Relaxed point defects in Zn2H2SiO5 (Imm2)

Each is one defect in a periodic cell, named by the atoms that it adds and removes. Nearby atoms may have rearranged, and its site needn't be the most stable one. Unless it was free, the lattice is the bulk crystal's, which may come from another functional.

O in place of one H atom (H15O41Si8Zn16, charge +1), loosely relaxed in r2SCAN:
80
Lattice="8.4226 0 5.0888 -8.4226 0 5.0888 0 -10.7194 0" pbc="T T T"
H 0.52 -5.348 0.318
H -0.896 -5.468 0.928
O 0.142 -9.002 1.015
O -0.039 -1.737 0.979
Si 0.086 -9.178 2.629
Zn 2.526 -7.118 2.56
Zn -2.414 -7.049 2.603
O -1.596 -5.297 2.552
Zn 2.39 -3.733 2.552
Zn -2.586 -3.615 2.556
Si -0.065 -1.589 2.598
O 1.558 -5.464 2.819
H -0.708 -5.253 2.937
O -0.023 -0.025 3.067
H -3.414 -10.548 3.174
O 1.233 -2.31 3.245
O -1.453 -2.18 3.202
O 1.472 -8.62 3.266
O -1.228 -8.446 3.251
O 4.252 -10.655 3.379
O -4.168 -7.197 3.522
O -4.294 -3.658 3.524
O 4.127 -3.639 3.513
O 4.256 -7.178 3.552
H 1.147 -5.469 3.719
O 3.665 -0.84 4.056
H 5.36 -10.506 4.421
O -2.767 -10.672 4.845
Zn -6.582 -9.098 5.084
Zn -1.707 -9.032 5.079
Zn 1.747 -9.03 5.132
Zn 6.96 -8.687 5.114
Si -4.169 -6.968 5.142
Si -4.296 -3.828 5.144
Si 4.131 -3.805 5.128
Zn 1.522 -1.902 5.115
Zn 6.694 -1.808 5.117
Zn -6.726 -1.738 5.092
Zn -1.866 -1.693 5.065
H -3.665 -10.665 5.225
O 5.975 -10.573 5.232
Si 4.241 -6.95 5.158
O 8.044 -5.635 5.192
O 0.299 -5.275 5.187
H -0.575 -5.601 5.448
O -5.715 -0.093 5.491
O 2.44 -0.133 5.499
O -4.179 -5.398 5.567
O 4.191 -5.376 5.586
O 2.947 -7.674 5.837
O -5.498 -7.633 5.794
O -2.796 -7.569 5.776
O 5.589 -7.569 5.839
O -5.701 -3.277 5.754
O 2.77 -3.213 5.794
O -3.003 -3.089 5.799
O 5.441 -3.098 5.795
H 0.839 -5.322 6.009
H 5.416 -10.492 6.08
O 0.006 -9.033 6.064
O -0.169 -1.726 6.077
H 3.094 -0.173 6.229
H -5.498 -0.083 6.443
O 4.563 -10.305 7.403
H 4.345 -9.365 7.495
Zn -2.463 -7.026 7.633
Zn -2.561 -3.654 7.628
Si 0.034 -9.175 7.685
Zn 2.502 -7.108 7.67
O 1.556 -5.42 7.668
Zn 2.403 -3.657 7.666
Si -0.106 -1.572 7.695
O -1.605 -5.314 7.897
H 0.659 -5.446 8.033
O -0.066 -0.009 8.156
O 1.432 -8.615 8.315
O -1.264 -8.425 8.314
O -1.464 -2.19 8.338
O 1.247 -2.231 8.328
H -1.211 -5.332 8.804

O in place of one H atom (H15O41Si8Zn16, charge -1), loosely relaxed in r2SCAN:
80
Lattice="8.4226 0 5.0888 -8.4226 0 5.0888 0 -10.7194 0" pbc="T T T"
O 0.155 -5.335 0.148
H -0.674 -5.37 0.65
H 0.831 -5.325 0.861
O 0.002 -8.96 0.989
O -0.006 -1.729 0.98
Zn 2.507 -7.109 2.544
Zn -2.498 -3.622 2.539
Zn 2.498 -3.549 2.527
Si 0.019 -9.147 2.6
Zn -2.469 -7.068 2.566
O 1.655 -5.342 2.573
Si -0.018 -1.556 2.593
O 3.364 -0.277 2.606
O -1.601 -5.336 2.773
O -4.592 -10.7 2.98
O 0.039 -10.712 3.063
H 0.855 -5.333 3.116
H -3.66 -10.714 3.239
O -1.328 -8.496 3.24
O -1.406 -2.149 3.196
O 1.346 -8.49 3.278
O 1.25 -2.285 3.3
H 5.15 -0.199 3.341
O -4.19 -7.108 3.518
O 4.226 -7.096 3.524
O -4.215 -3.629 3.496
O 4.198 -3.627 3.513
H -1.139 -5.333 3.64
H -5.062 -10.71 3.876
O 5.774 -10.698 5.035
Zn -6.645 -9.079 5.111
Zn 1.808 -9.071 5.105
Zn -1.673 -8.971 5.109
Zn 6.724 -8.982 5.095
Si -4.208 -6.924 5.13
Si 4.228 -6.918 5.139
Si -4.217 -3.785 5.111
Si 4.209 -3.784 5.127
Zn -1.692 -1.699 5.083
Zn 6.72 -1.702 5.09
Zn -6.663 -1.633 5.09
Zn 1.796 -1.642 5.075
O -2.51 -10.687 5.231
O -0.265 -5.34 5.238
O -5.771 -10.718 5.334
H 4.863 -10.699 5.374
O -4.186 -5.352 5.57
H 0.625 -5.382 5.617
O 4.254 -5.349 5.584
O 2.696 -0.001 5.576
O -5.576 -3.159 5.741
O -2.862 -3.131 5.728
O -5.562 -7.552 5.767
O -2.86 -7.564 5.777
O 5.577 -7.558 5.787
O 2.874 -7.544 5.776
O 2.849 -3.167 5.76
O 5.556 -3.126 5.761
H -0.843 -5.302 6.034
O 0.057 -8.915 6.072
O 0.036 -1.727 6.056
H -3.045 -0.027 6.057
H 3.012 -0.007 6.52
H -5.313 -0.119 6.669
Zn -2.488 -7.055 7.625
Zn 2.476 -3.62 7.634
Zn -2.538 -3.524 7.608
O -3.617 -0.551 7.575
Si 0.016 -9.117 7.682
Zn 2.503 -7.099 7.654
O -1.651 -5.293 7.693
Si 0.024 -1.548 7.668
O 1.634 -5.364 7.849
O -0.024 -10.694 8.108
O -1.333 -8.461 8.32
H -0.917 -5.273 8.323
O -1.3 -2.226 8.329
O 1.365 -2.186 8.319
O 1.345 -8.484 8.359
H 1.118 -5.37 8.678

Zn in place of one O atom (H16O39Si8Zn17, charge +2), loosely relaxed in r2SCAN:
80
Lattice="8.4226 0 5.0888 -8.4226 0 5.0888 0 -10.7194 0" pbc="T T T"
O -0.032 -5.363 0.172
H 0.751 -5.358 0.749
H -0.759 -5.359 0.823
O -0.008 -9.2 1.014
O -0.009 -1.527 1.016
Zn -2.515 -7.079 2.536
Zn -2.517 -3.64 2.538
H 3.796 -10.695 2.619
Si -0.004 -9.257 2.63
Zn 2.485 -7.082 2.553
Zn 2.485 -3.643 2.555
Si -0.004 -1.471 2.632
H -3.685 -10.691 2.706
O -1.641 -5.36 2.713
O 1.621 -5.363 2.762
O -1.371 -8.6 3.216
O 1.371 -8.628 3.219
O -1.37 -2.125 3.22
O 1.371 -2.099 3.221
H -1.007 -5.36 3.449
H -5.076 -0.014 3.429
H 5.174 -0.012 3.353
O -4.212 -7.157 3.545
O 4.193 -7.16 3.54
H 1.026 -5.364 3.533
O -4.213 -3.579 3.546
O 4.193 -3.578 3.54
Zn -0.102 -0.002 4.865
O -5.759 -0.003 5.015
O 5.756 -0.002 4.971
Zn -6.731 -9.024 5.069
Zn 6.721 -9.021 5.062
Zn 1.895 -8.884 5.083
Zn -1.868 -8.79 5.087
Si -4.294 -6.919 5.146
Si 4.263 -6.923 5.141
Si -4.296 -3.811 5.147
Si 4.264 -3.809 5.141
Zn -1.878 -1.928 5.089
Zn 1.898 -1.844 5.084
Zn -6.732 -1.699 5.071
Zn 6.719 -1.704 5.063
O 0.002 -5.368 5.248
O -2.277 -10.718 5.328
O 2.425 -0.003 5.397
H 4.902 -0.004 5.428
H -4.935 -0.006 5.522
O -4.46 -5.365 5.579
O 4.41 -5.366 5.58
O -5.58 -7.659 5.808
O 5.561 -7.655 5.795
O -2.895 -7.421 5.818
O 2.871 -7.448 5.8
H -0.773 -5.363 5.838
O -2.898 -3.305 5.817
O 2.871 -3.282 5.8
O -5.584 -3.072 5.807
O 5.562 -3.075 5.792
H 0.737 -5.363 5.891
O 0.006 -9.051 5.993
O 0.004 -1.673 5.993
H -2.748 -10.717 6.219
H 2.894 -0.002 6.285
O -3.675 -0.021 7.545
O 3.788 -0.026 7.63
Si 0.002 -9.151 7.655
Zn -2.508 -7.055 7.7
Zn 2.494 -7.065 7.677
Zn -2.507 -3.666 7.7
Zn 2.494 -3.658 7.678
Si 0.002 -1.573 7.654
O 1.605 -5.363 7.814
O -1.617 -5.361 7.881
O -0.004 -0.002 8.08
O -1.341 -8.505 8.278
O 1.342 -8.51 8.288
O -1.341 -2.218 8.279
O 1.34 -2.215 8.29
H 0.962 -5.363 8.542
H -1.02 -5.361 8.649

Zn in place of one O atom (H16O39Si8Zn17, charge -2), loosely relaxed in r2SCAN:
80
Lattice="8.4226 0 5.0888 -8.4226 0 5.0888 0 -10.7194 0" pbc="T T T"
Zn -0.012 -5.063 0.141
O -0.012 -1.749 0.813
O 0.012 -8.911 0.97
H -1.263 -4.693 1.255
H 1.226 -4.747 1.288
Zn -2.312 -3.901 2.322
Zn 2.264 -3.926 2.336
Si -0.014 -1.623 2.433
O 4.236 -10.718 2.618
Si 0.01 -9.192 2.568
Zn -2.494 -7.072 2.65
Zn 2.519 -7.095 2.654
O -4.276 -0.001 2.663
O -0.005 -0.06 2.918
O -1.369 -2.258 3.061
O 1.333 -2.274 3.063
H 4.986 -10.54 3.211
O -1.336 -8.571 3.23
O 1.364 -8.594 3.233
H -5.003 -10.635 3.307
H 3.514 -0.156 3.253
H -3.509 -0.101 3.254
O -4.147 -3.635 3.383
O 4.112 -3.623 3.379
O -4.286 -7.285 3.567
O 4.318 -7.288 3.566
O -2.037 -5.478 3.572
O 2.051 -5.509 3.582
H -1.158 -5.476 3.991
H 1.204 -5.521 4.065
Zn -1.696 -1.818 4.929
Zn 1.663 -1.834 4.934
Si -4.148 -3.802 4.997
Si 4.114 -3.802 4.992
Zn -6.678 -1.774 4.985
Zn 6.641 -1.756 4.996
Zn -1.733 -9.006 5.094
Zn 1.761 -9.029 5.096
Zn -6.696 -8.929 5.097
Zn 6.723 -8.911 5.094
Si -4.236 -6.942 5.149
Si 4.254 -6.941 5.147
O -5.877 -10.697 5.17
O 5.88 -10.666 5.188
O -2.556 -0.058 5.158
O 2.559 -0.091 5.17
O -4.282 -5.359 5.516
O 0.019 -5.377 5.477
O 4.289 -5.356 5.507
O 2.728 -3.257 5.651
O -2.778 -3.221 5.656
O -5.399 -3.019 5.679
O 5.345 -2.99 5.676
O -2.9 -7.617 5.796
O 2.924 -7.632 5.791
H 5.233 -10.681 5.911
O -5.562 -7.566 5.884
O 5.588 -7.548 5.882
H 3.157 -0.155 5.933
H -3.175 -0.114 5.903
H -5.241 -0.004 5.902
O 0.011 -8.989 6.034
O -0.017 -1.748 5.96
H 0.759 -5.362 6.132
H -0.758 -5.347 6.084
Si 0.009 -9.191 7.644
Zn -2.453 -7.08 7.629
Zn 2.486 -7.107 7.628
O 1.667 -5.379 7.635
O -1.675 -5.335 7.617
Zn -2.595 -3.619 7.557
Zn 2.557 -3.649 7.557
Si -0.014 -1.605 7.575
O 0.001 -0.043 8.053
O -1.38 -2.208 8.215
O 1.345 -2.233 8.207
O -1.343 -8.564 8.289
O 1.359 -8.571 8.297
H -1.001 -5.299 8.378
H 0.995 -5.347 8.4

Zn in place of one O atom (H16O39Si8Zn17, charge +1, atomic moments summing to 0.6 μB), loosely relaxed in r2SCAN:
80
Lattice="8.4226 0 5.0888 -8.4226 0 5.0888 0 -10.7194 0" pbc="T T T"
O -0.097 -5.359 0.151
H 0.729 -5.357 0.662
O -0.029 -9.116 0.927
H -0.775 -5.358 0.853
O -0.029 -1.626 0.931
Si -0.009 -9.48 2.534
Zn -2.453 -7.141 2.524
Zn 2.414 -7.14 2.545
Zn -2.457 -3.58 2.53
Zn 2.418 -3.583 2.547
Si -0.008 -1.258 2.536
O -1.654 -5.362 2.707
H 3.632 -10.621 2.77
O 1.642 -5.363 2.79
H -3.553 -10.657 2.882
O 1.371 -8.774 3.134
O 1.369 -1.96 3.139
O -1.359 -8.727 3.153
O -1.356 -2.006 3.16
H -0.975 -5.362 3.401
H 5.056 -0.018 3.397
O -4.185 -7.192 3.52
O 4.164 -7.192 3.508
O -4.187 -3.559 3.518
O 4.166 -3.55 3.507
H 1.054 -5.362 3.568
H -4.951 -0.03 3.585
Zn 1.883 -9.001 5.014
Zn -1.822 -8.83 5.034
Zn -1.836 -1.886 5.036
Zn 1.893 -1.717 5.011
O 5.709 -0.004 4.986
Zn -6.725 -9.023 5.095
Zn 6.677 -9.022 5.075
Si -4.258 -6.934 5.122
Si 4.213 -6.936 5.109
Si -4.261 -3.803 5.121
Si 4.215 -3.795 5.109
Zn -6.726 -1.709 5.095
Zn 6.677 -1.703 5.079
O -5.752 -0.007 5.116
Zn -0.098 -0.003 5.122
O 0.038 -5.363 5.221
O -2.334 -10.716 5.43
O 2.719 -10.717 5.446
H 4.811 -0.005 5.358
O -4.358 -5.369 5.532
O 4.263 -5.366 5.53
H -4.983 -0.015 5.702
O -5.568 -7.628 5.788
O 5.547 -7.602 5.766
O -2.872 -7.473 5.795
O 2.849 -7.536 5.763
H -0.762 -5.361 5.774
O -2.877 -3.256 5.792
O 2.852 -3.19 5.761
O -5.575 -3.114 5.783
O 5.55 -3.131 5.766
H 0.75 -5.361 5.893
O 0.021 -8.942 6.062
O 0.019 -1.776 6.059
H -2.846 -10.71 6.285
H 3.092 0.001 6.373
Zn 2.522 -7.103 7.639
Zn 2.522 -3.619 7.636
O -3.861 -0.024 7.623
Si 0.006 -9.124 7.702
Zn -2.523 -7.073 7.684
O 1.654 -5.362 7.718
Zn -2.523 -3.647 7.683
Si 0.004 -1.598 7.699
O 3.929 -0.063 7.797
O -1.652 -5.36 7.877
O 0.022 -0.001 8.06
O -1.358 -8.508 8.305
O 1.344 -8.485 8.335
O -1.361 -2.21 8.302
O 1.341 -2.239 8.332
H 0.96 -5.362 8.396
H -1.082 -5.361 8.668

Zn in place of one O atom (H16O39Si8Zn17, charge -1, atomic moments summing to 0.4 μB), loosely relaxed in r2SCAN:
80
Lattice="8.4226 0 5.0888 -8.4226 0 5.0888 0 -10.7194 0" pbc="T T T"
Zn -0.011 -4.893 0.381
O -0.01 -1.873 0.833
O 0.009 -8.889 0.966
H -1.448 -4.77 0.985
H 1.426 -4.807 1.011
Zn 2.375 -3.852 2.37
Zn -2.395 -3.838 2.366
Si -0.007 -1.649 2.446
Si 0.006 -9.197 2.56
Zn -2.497 -7.114 2.644
Zn 2.503 -7.12 2.645
O 4.238 -0.001 2.616
O -4.277 -0.002 2.651
O -0.005 -0.074 2.872
O -1.355 -2.286 3.087
O 1.341 -2.289 3.086
H 4.98 -10.547 3.221
O -1.339 -8.589 3.235
O 1.357 -8.604 3.237
H 3.507 -0.16 3.24
H -3.504 -0.11 3.233
H -4.996 -10.623 3.301
O 1.964 -5.464 3.411
O -1.963 -5.45 3.405
O -4.179 -3.62 3.421
O 4.157 -3.612 3.422
O -4.275 -7.264 3.559
O 4.287 -7.267 3.556
H -1.137 -5.43 3.918
H 1.157 -5.449 3.956
Si -4.146 -3.802 5.031
Si 4.125 -3.8 5.031
Zn -6.662 -1.76 5.01
Zn -1.684 -1.811 4.953
Zn 1.663 -1.817 4.957
Zn 6.636 -1.751 5.016
Zn -1.732 -9.022 5.099
Zn 1.752 -9.033 5.102
Zn -6.698 -8.945 5.099
Zn 6.717 -8.936 5.098
Si -4.237 -6.947 5.146
Si 4.249 -6.945 5.142
O -5.872 -10.701 5.193
O 5.874 -10.681 5.205
O -2.558 -0.068 5.174
O 2.559 -0.086 5.192
O 0.01 -5.375 5.447
O -4.268 -5.363 5.525
O 4.268 -5.361 5.52
O 2.727 -3.259 5.662
O -2.756 -3.242 5.663
O -5.386 -3.015 5.737
O 5.352 -2.997 5.742
O -2.886 -7.604 5.78
O 2.903 -7.61 5.779
H -5.233 -10.714 5.924
H 5.218 -10.691 5.919
O -5.566 -7.567 5.866
O 5.582 -7.557 5.864
H -3.173 -0.123 5.924
O 0.007 -9.002 6.047
O -0.011 -1.757 5.993
H 3.152 -0.144 5.96
H -0.76 -5.35 6.055
H 0.754 -5.362 6.09
Zn -2.484 -7.107 7.623
Zn 2.499 -7.121 7.623
Zn -2.568 -3.616 7.564
Zn 2.547 -3.633 7.563
Si -0.009 -1.604 7.607
Si 0.004 -9.19 7.657
O -1.679 -5.357 7.673
O 1.67 -5.38 7.676
O 0.003 -0.041 8.083
O 1.34 -2.248 8.249
O -1.344 -8.55 8.302
O 1.348 -8.55 8.308
O -1.364 -2.23 8.252
H -1.027 -5.314 8.416
H 1.023 -5.346 8.424

Zn in place of one Si atom (H16O40Si7Zn17, charge -2), loosely relaxed in r2SCAN:
80
Lattice="8.4226 0 5.0888 -8.4226 0 5.0888 0 -10.7194 0" pbc="T T T"
O -0.004 -5.353 0.175
O -0.001 -9.186 0.678
H -0.755 -5.415 0.796
H 0.751 -5.414 0.791
O 0.001 -1.706 1.174
Zn -2.511 -7.223 2.504
Zn 2.51 -7.226 2.506
O -3.972 -10.426 2.639
O 3.966 -10.423 2.632
Zn 0 -9.403 2.568
O -1.648 -5.467 2.625
O 1.65 -5.468 2.62
Zn -2.543 -3.738 2.567
Zn 2.546 -3.739 2.567
H -3.166 -9.867 2.849
H 3.162 -9.865 2.846
Si 0.001 -1.724 2.82
O -1.79 -8.828 3.156
O 1.789 -8.831 3.158
O -4.248 -6.958 3.448
O 4.248 -6.958 3.449
H -1.024 -5.449 3.367
H 1.021 -5.449 3.359
O -1.355 -2.467 3.351
O 1.355 -2.469 3.351
H -4.434 -10.587 3.486
H 4.43 -10.588 3.476
O -4.236 -3.555 3.555
O 4.237 -3.554 3.555
O 0.002 -0.335 3.626
Zn -6.718 -9.008 5.01
Zn -1.746 -9.032 5.041
Zn 1.747 -9.034 5.041
Zn 6.718 -9.009 5.008
O -5.689 -10.711 5.085
O 5.688 -10.712 5.079
Si -4.227 -6.862 5.064
Si 4.228 -6.862 5.065
Zn -1.686 -1.649 5.116
Zn 1.688 -1.647 5.115
O -0.004 -5.451 5.174
Si -4.226 -3.733 5.168
Si 4.229 -3.732 5.168
Zn -6.733 -1.628 5.229
Zn 6.734 -1.628 5.229
O -2.51 -10.717 5.636
O 2.516 -10.717 5.635
O -4.251 -5.308 5.591
O 4.251 -5.308 5.59
O -5.556 -7.553 5.677
O 5.558 -7.554 5.677
O -2.859 -7.479 5.689
O 2.862 -7.482 5.689
H -5.073 -10.675 5.836
H 5.064 -10.677 5.822
H -0.756 -5.393 5.788
H 0.749 -5.388 5.787
O -5.577 -3.109 5.823
O -2.888 -3.1 5.826
O 2.89 -3.097 5.825
O 5.58 -3.109 5.823
O 0.001 -8.864 5.968
O 0.002 -1.955 6.16
H -3.086 -10.668 6.42
H 3.086 -10.669 6.424
Si 0.001 -9.101 7.571
Zn -2.486 -7.046 7.553
Zn 2.487 -7.045 7.553
Zn -2.466 -3.537 7.678
Zn 2.469 -3.537 7.676
Si 0.002 -1.564 7.727
O -1.617 -5.294 7.761
O 1.617 -5.292 7.75
O 0.003 -10.682 7.984
O -1.357 -8.471 8.208
O 1.357 -8.468 8.21
O -1.334 -2.156 8.449
O 1.336 -2.157 8.45
H -1.014 -5.333 8.52
H 1.006 -5.332 8.502

Zn in place of one Si atom (H16O40Si7Zn17, charge -1, atomic moments summing to 0.9 μB), loosely relaxed in r2SCAN:
80
Lattice="8.4226 0 5.0888 -8.4226 0 5.0888 0 -10.7194 0" pbc="T T T"
O -0.005 -5.362 0.175
O -0.001 -9.026 0.74
H -0.755 -5.405 0.797
H 0.751 -5.404 0.79
O 0.001 -1.632 1.162
Zn -2.525 -7.187 2.493
Zn 2.525 -7.187 2.493
O -3.999 -10.422 2.63
O 3.993 -10.422 2.622
Zn 0 -9.365 2.584
O 1.647 -5.455 2.648
Zn -2.532 -3.718 2.582
Zn 2.533 -3.718 2.581
O -1.646 -5.456 2.652
H -3.198 -9.88 2.848
H 3.192 -9.879 2.844
Si 0.001 -1.678 2.803
O -1.747 -8.803 3.134
O 1.75 -8.806 3.131
O -1.352 -2.411 3.341
O 1.355 -2.409 3.34
O -4.247 -7.006 3.445
O 4.247 -7.009 3.445
H -1.024 -5.443 3.397
H 1.02 -5.442 3.389
H -4.454 -10.601 3.475
H 4.449 -10.604 3.465
O -4.231 -3.558 3.56
O 4.232 -3.557 3.559
O 0 -0.259 3.59
Zn -1.744 -9.057 5.048
Zn 1.744 -9.058 5.045
Zn -6.692 -8.98 5
Zn 6.691 -8.98 4.999
O -5.75 -10.696 5.123
O 5.751 -10.698 5.12
Si -4.213 -6.878 5.06
Si 4.213 -6.88 5.059
Zn -1.708 -1.687 5.137
Zn 1.71 -1.686 5.137
O -0.003 -5.448 5.175
Si -4.229 -3.748 5.171
Si 4.233 -3.749 5.17
Zn -6.73 -1.66 5.211
Zn 6.732 -1.661 5.211
O -4.24 -5.329 5.577
O 4.24 -5.33 5.575
O -2.532 -0.013 5.59
O 2.538 -0.012 5.586
O -5.541 -7.565 5.689
O 5.541 -7.565 5.689
O -2.843 -7.508 5.673
O 2.844 -7.51 5.673
H -0.756 -5.379 5.787
H 0.75 -5.375 5.788
O -5.584 -3.128 5.823
O -2.888 -3.123 5.83
O 2.893 -3.121 5.829
O 5.588 -3.129 5.824
H -5.126 -10.672 5.869
H 5.119 -10.673 5.859
O 0.001 -8.89 5.974
O 0.002 -1.922 6.147
H -3.107 -10.675 6.374
H 3.105 -10.674 6.377
Zn -2.48 -7.051 7.541
Zn 2.481 -7.051 7.54
Si 0.001 -9.12 7.579
Zn -2.472 -3.561 7.681
Zn 2.476 -3.559 7.68
Si 0.002 -1.57 7.724
O -1.621 -5.312 7.767
O 1.621 -5.31 7.754
O 0.003 -10.689 8.033
O -1.349 -8.476 8.224
O 1.348 -8.473 8.226
O -1.336 -2.169 8.435
O 1.339 -2.17 8.436
H -1.017 -5.349 8.526
H 1.007 -5.346 8.505

H in place of one O atom (H17O39Si8Zn16, charge +1), loosely relaxed in r2SCAN:
80
Lattice="8.4226 0 5.0888 -8.4226 0 5.0888 0 -10.7194 0" pbc="T T T"
H -0.352 -5.289 0.291
O 0.001 -8.943 0.959
O -0.001 -1.778 0.958
Zn 2.526 -7.206 2.529
Zn -2.468 -7.067 2.51
H 0.516 -5.361 2.523
Zn -2.47 -3.655 2.511
Zn 2.523 -3.511 2.53
O -3.967 -10.705 2.565
Si -0.023 -9.151 2.567
Si -0.025 -1.572 2.566
O 3.795 -0.02 2.676
O -1.49 -5.361 2.797
H 4.73 -0.006 2.922
O 1.387 -5.361 2.967
O -0.003 -0.002 3.013
O -1.36 -8.501 3.218
O 1.303 -8.484 3.244
O -1.363 -2.22 3.219
O 1.298 -2.238 3.247
H -3.425 -10.712 3.39
O -4.175 -7.104 3.513
O 4.188 -7.04 3.506
O 4.183 -3.683 3.508
O -4.182 -3.624 3.508
H 3.297 -0.011 3.531
H -1.226 -5.362 3.732
H 1.093 -5.361 3.945
O -2.691 0 5.01
Zn -6.7 -9.037 5.079
Zn -1.758 -9.015 5.064
Zn 1.659 -8.99 5.105
Zn 6.68 -9.019 5.099
Si -4.224 -6.926 5.124
Si 4.199 -6.925 5.131
Si -4.23 -3.797 5.121
Si 4.199 -3.8 5.134
Zn -6.701 -1.687 5.079
Zn -1.763 -1.706 5.065
Zn 1.658 -1.736 5.109
Zn 6.679 -1.703 5.098
O 2.555 -0.004 5.113
H -8.04 -5.181 5.252
O 5.796 -0.001 5.325
O 0.379 -5.364 5.401
O -5.78 -0.003 5.361
H -3.59 0 5.372
O -4.121 -5.361 5.573
O 4.102 -5.363 5.595
H 3.404 -0.001 5.577
O -5.642 -7.482 5.725
O 5.594 -7.499 5.731
O -5.65 -3.249 5.723
O 5.593 -3.224 5.732
O -2.941 -7.656 5.798
O 2.888 -7.638 5.772
H -0.499 -5.359 5.833
O -2.949 -3.066 5.797
O 2.885 -3.091 5.774
O -0.055 -9.015 6.064
O -0.059 -1.712 6.063
H 0.977 -5.37 6.184
H 5.328 -0.001 6.195
H -5.397 -0.005 6.278
O -1.609 -5.36 7.539
Zn 2.551 -7.167 7.632
Zn -2.511 -7.094 7.615
Zn -2.517 -3.628 7.616
Zn 2.537 -3.577 7.631
Si -0.028 -9.158 7.684
Si -0.029 -1.568 7.683
O 1.723 -5.374 7.792
H 3.536 -0.015 7.951
H -0.847 -5.356 8.13
O -0.07 -0.004 8.147
O -1.346 -8.468 8.342
O 1.354 -8.549 8.301
O -1.348 -2.256 8.341
O 1.35 -2.183 8.301
H 1.173 -5.381 8.589

H in place of one Zn atom (H17O40Si8Zn15, charge -1), loosely relaxed in r2SCAN:
80
Lattice="8.4226 0 5.0888 -8.4226 0 5.0888 0 -10.7194 0" pbc="T T T"
O -0.358 -5.129 0.335
H 0.534 -5.417 0.576
O 0.016 -1.64 1.004
O -0.024 -8.975 1.077
H -0.856 -5.201 1.185
Zn 2.566 -7.211 2.488
Si 0.019 -9.141 2.648
Zn -2.444 -7.085 2.614
Zn 2.454 -3.673 2.553
Zn -2.6 -3.555 2.581
Si -0.016 -1.539 2.63
O -4.194 -0.039 2.645
O 1.707 -5.457 2.696
O -1.675 -5.277 2.738
H -3.297 -10.55 2.944
H 3.641 -10.255 2.886
O -0.001 -10.717 3.155
O -1.393 -2.167 3.243
O 1.402 -8.558 3.303
O 1.307 -2.245 3.267
O -1.302 -8.471 3.366
H 5.004 -10.679 3.496
H -4.747 -10.646 3.451
H 1.109 -5.537 3.464
H -1.015 -5.222 3.452
O -4.313 -3.61 3.549
O 4.203 -3.631 3.519
O 4.278 -7.165 3.586
O -4.167 -7.042 3.581
H -6.471 -9.7 4.121
O -5.96 -10.41 4.763
O 0.05 -5.663 5.02
O 5.823 -10.692 5.069
Si 4.198 -3.794 5.134
Zn -1.763 -1.7 5.13
Zn 1.728 -1.717 5.113
Zn 6.724 -1.714 5.099
Zn -6.698 -1.543 5.086
Zn -1.714 -8.971 5.202
Zn 1.753 -8.98 5.17
Zn 6.807 -8.959 5.154
Si -4.136 -6.913 5.209
Si 4.255 -6.94 5.193
Si -4.285 -3.764 5.169
H -0.642 -6.272 5.321
O -2.57 -10.684 5.405
O 2.562 -0.012 5.448
H -5.627 -9.793 5.453
H 5.042 -10.698 5.639
O 4.288 -5.353 5.6
O -4.411 -5.332 5.621
O -2.62 -7.278 5.757
H 0.627 -5.521 5.8
O -2.874 -3.208 5.773
O 2.817 -3.212 5.773
O 5.497 -3.066 5.802
O -5.569 -2.989 5.819
O -5.241 -7.841 5.89
O 2.912 -7.567 5.852
O 5.589 -7.589 5.859
O 0.024 -8.882 6.118
O -0.018 -1.861 6.07
H -3.123 -10.681 6.223
H 3.091 -0.017 6.271
O 1.532 -5.453 7.622
Zn -2.477 -3.708 7.641
Zn 2.395 -3.695 7.644
O -3.937 -10.662 7.743
Si 0.05 -9.165 7.72
Zn -2.42 -7.046 7.719
Si -0.028 -1.606 7.673
Zn 2.509 -7.185 7.767
H 0.611 -5.444 7.926
O -1.507 -5.345 8.038
O -0.092 -0.033 8.072
O 1.483 -8.728 8.328
O -1.351 -2.266 8.343
O 1.339 -2.195 8.344
O -1.243 -8.447 8.39
H -1.176 -5.301 8.971

Si in place of one O atom (H16O39Si9Zn16, charge -2), loosely relaxed in r2SCAN:
80
Lattice="8.4226 0 5.0888 -8.4226 0 5.0888 0 -10.7194 0" pbc="T T T"
Si 0.016 -5.47 0.066
O 0.042 -9.087 0.976
H -0.637 -4.483 0.993
O -0.042 -1.729 0.957
Zn -2.52 -3.725 2.548
Si -0.027 -9.22 2.582
Zn -2.53 -7.135 2.586
Zn 2.428 -7.104 2.583
Zn 2.44 -3.739 2.571
Si -0.044 -1.616 2.574
H 3.722 -10.705 2.811
H -3.612 -10.552 2.859
O -0.002 -0.062 3.07
O -1.407 -8.629 3.218
O 1.294 -2.28 3.211
O -1.412 -2.228 3.208
O 1.286 -8.547 3.269
O -1.985 -5.423 3.264
O 1.865 -5.412 3.278
H -5.051 -0.088 3.37
O -4.3 -7.264 3.544
O 4.208 -7.202 3.53
O -4.303 -3.609 3.515
O 4.218 -3.601 3.509
H 5.13 -10.591 3.57
H -1.172 -5.415 3.792
H 1.088 -5.407 3.861
O 5.756 -0.053 4.849
O -5.78 -0.114 5.038
Zn -6.671 -9.088 5.119
Zn -1.746 -9.073 5.106
Zn 1.672 -9.036 5.119
Si -4.243 -7.005 5.141
Si 4.202 -6.994 5.137
Si -4.271 -3.846 5.116
Si 4.19 -3.83 5.114
Zn -6.768 -1.832 5.067
Zn 1.669 -1.773 5.075
Zn -1.808 -1.732 5.073
Zn 6.618 -1.711 5.084
Zn 7.409 -7.557 5.182
O -0.041 -5.378 5.336
O 2.487 -0.05 5.321
H -4.875 -0.13 5.385
O -2.693 -0.034 5.368
O -4.314 -5.422 5.546
O 4.238 -5.404 5.546
H 5.241 -10.362 5.552
O -2.856 -7.597 5.737
O -2.912 -3.207 5.735
O 2.82 -3.205 5.724
O 5.492 -7.681 5.846
O 2.833 -7.61 5.761
O -5.573 -3.169 5.834
O 5.495 -3.16 5.82
O -5.514 -7.713 5.874
H -7.094 -5.624 5.856
H -0.817 -5.411 5.941
H 0.699 -5.386 5.99
O -0.072 -1.801 6.036
O -0.05 -8.985 6.101
H 3.072 -0.063 6.109
H -3.071 -10.715 6.305
O -1.707 -5.411 7.538
O 1.6 -5.403 7.534
Zn -2.541 -7.186 7.625
Zn 2.444 -7.137 7.622
Zn -2.517 -3.66 7.607
Zn 2.447 -3.663 7.591
Si -0.054 -1.596 7.649
O 3.93 -0.095 7.647
O -3.774 -10.502 7.724
Si -0.03 -9.169 7.722
O -0.086 -0.032 8.09
H -0.984 -5.385 8.227
O 1.381 -8.617 8.332
H 0.94 -5.328 8.314
O -1.364 -2.275 8.319
O 1.329 -2.204 8.261
O -1.259 -8.389 8.412
